Relaxed crystal structures

NiCd (Cmmm), no spin, relaxed in r2SCAN:
{"group": "Cmmm", "cell": {"a": 5.902, "b": 6.884, "c": 2.89}, "sites": [["Ni", "4g", 0.2149, 0, 0], ["Cd", "4j", 0, 0.2742, 0.5]]}

LiAu (P4/mmm), relaxed in PBEsol:
{"group": "P4/mmm", "cell": {"a": 3.207, "c": 2.811}, "sites": [["Au", "1a", 0, 0, 0], ["Li", "1d", 0.5, 0.5, 0.5]]}

MgNi (P4/mmm), relaxed in PBEsol:
{"group": "P4/mmm", "cell": {"a": 3.046, "c": 2.935}, "sites": [["Ni", "1a", 0, 0, 0], ["Mg", "1d", 0.5, 0.5, 0.5]]}
